Relaxed structures: amorphous Sn38Zn31In18Ge13 oxide

A learned potential made each cell by melting and quenching, and DFT then relaxed it at 0 K.

A cell of the glass, with its volume free (Ge5In6O61Sn15Zn12), relaxed in r2SCAN+rVV10:
99
Lattice="10.9703 0 0 0 10.9703 0 0 0 10.9703" pbc="T T T"
Ge 1.528 7.159 0.194
O 3.255 3.081 0.269
O 5.66 9.045 0.692
O 0.429 2.436 0.842
O 10.924 6.746 0.89
O 6.681 4.459 0.994
In 0.327 10.116 1.028
O 9.558 0.396 1.093
Sn 2.282 1.72 1.377
O 8.35 7.184 1.594
O 2.518 7.432 1.675
Zn 4.343 8.043 1.659
Zn 9.604 2.245 1.782
Sn 5.767 2.64 1.752
Zn 7.045 8.654 1.938
O 4.27 1.255 2.209
Zn 7.007 5.821 2.347
O 1.7 0.004 2.419
O 7.53 1.927 2.353
Zn 10.088 7.15 2.673
O 0.057 8.886 2.703
O 5.773 7.263 2.822
O 1.799 2.634 3.111
O 4.906 3.726 3.227
O 7.932 9.683 3.228
Sn 1.84 8.487 3.44
O 3.726 9.046 3.368
O 9.95 1.367 3.565
Sn 8.13 0.602 3.754
O 7.492 4.752 3.847
Zn 4.195 10.944 3.788
In 0.934 0.821 4.217
Sn 3.302 3.105 4.302
O 1.431 6.768 4.283
O 9.475 6.998 4.474
Zn 6.303 3.359 4.718
In 5.232 7.923 4.732
Zn 8.47 8.623 4.849
O 6.657 1.409 4.869
O 5.366 9.987 5.049
O 3.021 1.192 5.061
O 1.473 9.768 5.089
O 1.814 4.065 5.349
Sn 8.303 5.655 5.405
O 7.069 7.37 5.675
O 8.402 10.445 5.669
O 9.324 3.719 5.811
O 4.447 3.333 5.908
Sn 1.997 6.058 5.997
O 3.914 6.931 5.963
O 0.179 1.421 6.089
O 6.899 4.2 6.402
Sn 6.47 10.927 6.381
Sn 0.29 3.363 6.548
Ge 1.351 9.427 6.83
O 0.291 5.372 6.911
In 9.735 0.301 7.152
In 3.395 1.762 7.152
O 8.01 1.518 7.348
Ge 8.192 3.318 7.268
O 1.928 7.824 7.317
O 10.669 9.498 7.292
O 8.596 5.988 7.39
Zn 5.186 4.409 7.487
O 5.317 1.015 7.58
O 2.911 5.28 7.655
O 6.466 9.395 7.731
O 2.38 10.611 7.748
Zn 7.105 7.302 7.798
O 1.428 2.63 8.176
O 9.796 3.412 8.212
Sn 3.749 7.028 8.15
O 5.517 6.179 8.277
O 4.125 3.135 8.649
Sn 10.154 5.531 8.596
O 7.162 3.538 8.822
Zn 6.618 1.573 8.953
O 4.114 8.634 9.231
O 10.063 0.756 9.279
O 10.549 7.266 9.323
In 2.521 4.241 9.498
O 7.423 7.939 9.696
Sn 6.011 9.423 9.73
Sn 2.797 10.137 9.675
Sn 10.804 2.58 9.914
O 0.47 4.5 9.869
O 7.386 10.968 9.908
O 4.542 0.043 10.032
Zn 4.399 1.951 10.142
O 8.656 5.381 10.137
O 2.647 6.329 10.072
Ge 7.623 3.926 10.535
Ge 9.01 10.893 10.485
O 1.532 8.888 10.637
O 1.76 0.522 10.705
Sn 9.088 7.346 10.698
O 9.68 9.293 10.746
O 6.209 2.342 10.798
O 8.97 2.827 10.908

A cell of the glass, with its volume free (Ge5In8O62Sn14Zn12), relaxed in r2SCAN+rVV10:
101
Lattice="10.8178 0 0 0 10.8178 0 0 0 10.8178" pbc="T T T"
O 5.536 6.314 0.342
O 3.55 7.892 0.257
Sn 1.546 8.184 0.32
O 2.246 10.099 0.257
O 5.054 0.349 0.742
O 6.909 3.943 0.677
O 10.676 0.678 0.816
O 9.201 2.855 0.782
O 8.38 6.546 0.932
O 10.488 8.449 0.89
Zn 1.722 1.025 0.978
Ge 6.702 10.46 1.139
In 4.457 2.381 1.169
O 8.267 9.538 1.163
In 3.554 5.91 1.293
O 1.586 6.514 1.45
Zn 3.948 9.607 1.355
Sn 8.438 4.603 1.678
In 6.557 7.18 1.92
O 5.793 9.078 1.94
Ge 9.842 1.706 2.015
O 3.376 3.989 2.288
O 2.854 1.326 2.596
In 9.676 9.233 2.705
O 6.821 0.399 2.824
O 5.702 2.945 2.938
O 9.928 5.049 2.902
O 0.303 2.445 3.026
O 4.673 6.59 3.009
O 3.176 9.126 3.021
Zn 0.827 5.969 3.114
O 9.383 0.459 3.21
O 7.198 5.554 3.211
O 8.45 2.87 3.258
O 7.816 8.271 3.534
Ge 6.956 1.965 3.621
Sn 2.436 2.928 3.796
Zn 6.406 9.593 3.903
Zn 2.402 10.584 3.913
O 10.281 7.473 3.999
O 0.54 9.718 3.988
In 5.286 4.766 4.143
Sn 8.53 6.616 4.426
O 1.898 6.952 4.422
Sn 10.112 3.636 4.462
Sn 3.737 7.843 4.461
O 1.2 4.306 4.555
Zn 10.558 0.535 4.892
O 3.995 3.254 5.053
Ge 0.838 8.257 5.056
O 1.772 1.189 5.199
O 5.165 9.093 5.191
O 6.698 1.515 5.297
O 8.863 4.898 5.317
O 4.404 6.209 5.492
O 2.401 9.068 5.692
O 9.854 2.195 5.865
O 6.329 4.275 6.047
O 9.568 10.299 6.208
O 8.034 7.213 6.308
Sn 5.3 2.634 6.619
O 0.135 7.952 6.7
O 4.107 0.979 6.808
In 8.211 0.955 6.802
Ge 2.333 1.042 6.9
Zn 5.039 9.767 6.949
In 7.91 5.266 7.235
Sn 3.919 5.829 7.336
Sn 9.046 8.691 7.329
O 7.243 9.842 7.335
O 9.974 4.721 7.549
O 1.607 2.456 7.708
Zn 1.939 8.677 7.704
Zn 10.493 2.907 7.752
O 2.05 5.304 7.806
O 3.679 7.769 7.834
O 6.667 1.815 7.947
O 4.198 3.819 7.907
O 1.925 10.615 8.066
O 5.646 6.115 8.411
Sn 0.261 5.919 8.642
O 9.211 1.784 8.744
O 9.211 6.99 8.808
O 4.783 9.986 8.87
O 7.509 4.335 9.028
Zn 6.678 10.407 9.103
Sn 2.445 3.639 9.187
O 9.472 9.541 9.153
O 1.125 7.629 9.276
In 4.985 7.891 9.538
Zn 3.303 0.175 9.582
Sn 7.541 2.51 9.846
O 0.681 4.341 9.851
Sn 5.69 4.737 9.93
Zn 9.797 0.388 9.976
O 5.446 2.705 10.105
O 6.873 8.619 10.055
O 3.649 4.812 10.299
O 2.807 1.98 10.408
Sn 8.809 8.126 10.507
O 7.539 0.634 10.586

A cell of the glass, with its volume free (Ge5In8O64Sn15Zn12), relaxed in r2SCAN+rVV10:
104
Lattice="11.0136 0 0 0 11.0136 0 0 0 11.0136" pbc="T T T"
O 8.69 6.945 0.406
O 0.059 8.585 0.394
Zn 0.911 6.881 0.545
O 3.034 8.69 0.513
O 6.771 4.177 0.637
O 5.55 10.562 0.672
O 8.761 9.872 0.975
O 1.032 5.07 1.068
O 2.04 0.058 1.203
Sn 2.813 4.253 1.189
O 3.59 6.113 1.161
O 7.805 1.678 1.317
O 5.725 7.649 1.322
Ge 9.538 8.209 1.339
O 10.488 1.122 1.386
In 5.678 1.772 1.43
Zn 6.801 9.28 1.549
In 7.336 5.907 1.742
In 3.731 10.035 1.963
Ge 1.065 1.188 2.072
O 4.432 3.442 2.056
O 1.743 2.797 2.19
Sn 8.917 0.499 2.442
O 10.686 7.358 2.567
O 8.133 7.986 2.642
Zn 4.569 6.727 2.685
O 4.351 0.849 2.775
O 8.636 4.814 3.119
O 7.162 10.655 3.053
O 5.922 5.455 3.343
O 6.444 2.315 3.65
O 2.394 8.91 3.589
O 4.914 9.471 3.735
O 1.151 0.74 3.763
O 9.801 10.167 3.796
Sn 10.131 5.827 3.886
Zn 1.599 3.38 4.031
Sn 4.99 3.703 3.967
O 0.964 5.239 4.047
In 0.397 8.77 4.034
O 9.278 1.721 4.096
Sn 5.593 0.424 4.297
In 7.912 9.122 4.465
O 4.166 6.991 4.563
O 3.25 4.171 4.69
In 8.044 3.326 4.77
Ge 3.679 8.681 4.793
Sn 10.721 0.769 5.157
O 10.317 7.348 5.206
Zn 5.953 6.248 5.287
Zn 2.414 5.793 5.366
O 7.612 7.208 5.372
O 4.524 1.719 5.477
O 0.583 2.634 5.561
O 9.546 4.67 5.625
O 6.719 10.495 5.612
O 6.098 4.202 5.662
O 0.663 10.027 5.684
O 4.009 9.547 6.285
O 7.518 2.104 6.515
Ge 10.923 3.984 6.534
O 2.442 7.393 6.487
O 8.753 9.437 6.54
Zn 2.918 1.49 6.645
Sn 9.012 7.497 6.78
O 1.198 5.076 6.877
O 9.836 0.624 7.048
Sn 5.636 2.703 7.121
Sn 7.715 0.148 7.25
O 5.416 6.809 7.201
O 1.365 0.802 7.534
Sn 0.413 9.857 7.613
O 3.753 2.83 7.767
Sn 3.842 8.195 7.774
O 5.773 0.766 7.859
O 10.601 7.996 7.908
O 10.233 3.408 7.996
In 1.304 6.688 8.223
O 8.135 6.391 8.252
Ge 6.39 5.942 8.374
O 6.32 4.159 8.472
O 2.003 9.045 8.55
Sn 10.813 1.646 8.704
O 7.475 10.281 9.09
O 3.253 6.787 9.168
O 4.957 8.919 9.306
O 10.911 10.645 9.435
Zn 2.968 2.189 9.468
O 8.991 1.479 9.61
Sn 5.478 10.937 9.675
O 3.489 0.355 9.806
O 0.225 5.991 9.779
Zn 9.299 5.998 9.852
O 1.061 2.427 10.021
O 5.872 6.206 10.021
Zn 9.042 10.585 10.214
O 6.056 1.969 10.339
Zn 5.342 4.145 10.318
In 1.813 10.048 10.421
O 3.516 3.752 10.455
Zn 0.27 4.113 10.523
O 9.353 4.201 10.604
Sn 7.989 2.827 10.706
Sn 4.4 7.417 10.755

A cell of the glass, with its volume free (Ge5In6O61Sn15Zn12), relaxed in r2SCAN+rVV10:
99
Lattice="10.821 0 0 0 10.821 0 0 0 10.821" pbc="T T T"
Zn 2.524 3.668 0.055
O 0.562 4.529 0.102
Ge 1.212 6.2 0.078
O 7.687 10.796 0.19
Sn 4.685 6.952 0.435
O 0.152 10.691 0.426
Zn 10.057 8.989 0.456
O 8.078 5.494 0.671
In 9.256 1.175 0.779
O 2.787 5.922 0.847
O 3.777 8.63 0.813
Sn 6.641 3.829 0.927
O 0.168 7.277 0.913
O 8.428 3.034 1.265
Zn 9.83 4.319 1.299
Sn 1.65 1.301 1.666
O 6.01 1.838 1.731
Zn 7.551 7.05 1.842
O 3.473 0.605 1.97
O 2.612 3.314 2.036
O 10.721 2.187 2.052
O 8.955 8.314 2.086
O 5.629 7.075 2.345
In 4.504 9.623 2.385
O 5.546 4.212 2.547
Zn 4.253 2.459 2.618
Zn 2.534 5.122 2.834
O 0.683 9.279 2.775
O 8.627 0.464 2.942
O 10.345 5.311 2.884
Sn 10.684 7.424 2.961
O 6.263 10.095 3.31
Sn 6.775 1.225 3.51
O 7.863 5.845 3.569
O 1.616 6.666 3.581
Zn 8.184 9.425 3.556
O 1.406 0.821 3.832
Sn 5.869 5.673 3.861
In 10.141 1.486 4.019
Ge 1.67 9.917 4.049
O 3.301 9.223 4.069
O 4.98 1.937 4.322
O 8.241 2.781 4.282
Sn 9.232 4.506 4.321
O 3.879 5.559 4.377
O 9.727 8.157 4.601
O 0.077 3.264 5.033
In 2.772 7.402 5.126
O 6.29 4.255 5.414
O 6.289 7.034 5.351
Zn 8.243 7.204 5.514
O 6.999 1.04 5.621
Zn 4.251 4.023 5.646
O 1.258 9.235 5.642
O 7.808 9.313 5.652
O 9.727 0.4 5.754
O 9.272 5.516 5.971
Zn 4.246 1.365 6.05
O 2.803 2.799 6.058
Ge 6.948 2.797 6.203
Sn 10.179 9.343 6.329
Ge 1.111 3.002 6.474
O 1.608 6.396 6.622
Ge 6.71 10.295 6.609
O 4.926 10.526 6.772
O 3.881 7.891 6.851
O 5.459 2.618 7.22
O 8.411 2.886 7.17
O 4.402 5.296 7.183
Sn 5.65 6.893 7.191
O 9.525 7.717 7.254
O 0.616 1.633 7.423
Sn 10.573 6.05 7.413
Sn 9.361 1.191 7.678
O 0.675 4.233 7.699
O 6.333 8.683 7.871
O 7.614 0.068 8.057
Sn 2.836 6.091 8.21
O 10.268 10.249 8.184
O 6.804 5.726 8.323
Sn 4.163 9.368 8.39
O 2.381 9.994 8.5
In 5.233 4.026 8.822
O 9.541 5.412 9.019
O 3.154 4.365 9.217
O 1.215 6.724 9.216
O 4.184 7.309 9.207
In 1.021 0.423 9.314
Zn 10.434 3.677 9.336
O 9.827 1.896 9.562
Sn 7.244 9.469 9.635
Sn 8.016 6.46 9.747
O 8.9 8.296 9.814
O 5.348 10.279 9.754
O 6.238 2.751 10.081
O 1.967 1.822 10.56
O 6.569 7.724 10.628
O 5.418 5.154 10.727
Zn 5.919 0.982 10.786

A cell of the glass, with its volume free (Ge5In8O62Sn14Zn12), relaxed in r2SCAN+rVV10:
101
Lattice="10.8543 0 0 0 10.8543 0 0 0 10.8543" pbc="T T T"
Sn 3.952 2.588 0.134
O 0.295 0.838 0.302
Sn 2.027 10.595 0.334
Sn 4.1 5.903 0.434
O 7.803 6.886 0.507
O 4.99 7.708 0.467
O 2.178 5.862 0.631
Zn 0.894 7.23 0.651
Sn 8.684 5.097 0.878
Zn 5.318 9.771 0.989
Zn 7.09 2.21 1.193
O 2.845 1.368 1.279
O 10.572 5.647 1.283
O 8.704 3.195 1.441
O 3.523 3.876 1.628
O 9.449 9.399 1.567
Zn 10.021 1.81 1.654
O 5.405 5.574 1.917
In 1.463 4.508 2.107
Zn 6.742 6.94 2.17
O 1.93 9.952 2.163
O 6.673 8.807 2.601
O 4.796 10.633 2.555
O 0.409 2.856 2.731
O 7.588 1.015 2.809
O 0.927 7.385 2.775
O 6.177 3.139 2.917
O 8.256 5.768 2.872
Zn 10.013 6.552 3.14
Sn 0.332 9.396 3.139
Sn 8.221 9.955 3.183
O 10.121 0.344 3.292
In 3.298 0.948 3.261
Sn 4.605 4.451 3.409
O 3.816 7.463 3.457
O 2.544 5.306 3.721
In 4.931 9.054 3.894
Ge 7.19 2.25 4.049
O 9.517 8.523 3.977
Ge 2.239 7.145 4.103
O 3.737 2.803 4.191
Sn 10.762 1.939 4.459
O 1.704 0.968 4.594
O 1.66 8.926 4.603
O 8.664 3.094 4.681
Zn 8.2 5.074 4.717
O 5.93 5.305 4.69
O 10.247 5.887 5.003
O 7.6 10.361 5.058
O 4.247 10.529 5.334
O 6.338 1.905 5.546
O 0.697 3.398 5.591
O 5.911 8.282 5.599
Zn 9.465 7.606 5.715
O 1.879 6.724 5.845
Zn 2.129 10.256 5.898
In 2.7 2.615 5.957
O 9.96 1.142 6.112
O 8.024 6.465 6.31
Sn 5.956 6.421 6.363
Sn 5.992 10.24 6.407
Sn 0.608 5.231 6.517
Zn 9.017 10.363 6.523
O 10.314 8.948 6.727
O 4.032 6.243 6.929
O 4.381 3.329 7.005
Ge 6.049 2.791 7.106
O 2.124 0.965 7.185
In 9.249 2.75 7.163
O 6.682 4.547 7.243
O 9.78 4.697 7.528
Ge 2.701 7.289 7.6
O 1.948 4.106 7.651
O 2.121 9.018 7.666
O 7.503 10.223 7.714
O 5.334 1.04 7.786
O 4.78 9.312 7.843
O 7.489 2.287 8.077
Zn 3.766 4.709 8.208
O 1.066 6.636 8.15
In 3.54 0.084 8.396
Sn 8.203 5.793 8.359
O 6.463 6.954 8.402
Zn 1.393 2.439 8.499
Sn 0.163 8.477 8.524
O 10.412 2.028 8.803
O 9.38 7.365 9.118
O 3.539 7.081 9.244
O 9.772 10 9.243
In 6.835 0.634 9.29
Sn 5.25 8.209 9.403
O 2.77 1.728 9.62
Ge 9.925 0.758 9.893
O 8.233 4.561 9.881
O 4.383 4.358 9.995
O 6.595 9.56 10.32
O 3.752 10.042 10.327
O 1.001 8.81 10.419
O 8.396 0.958 10.692
In 8.558 8.674 10.651
O 5.706 1.68 10.848
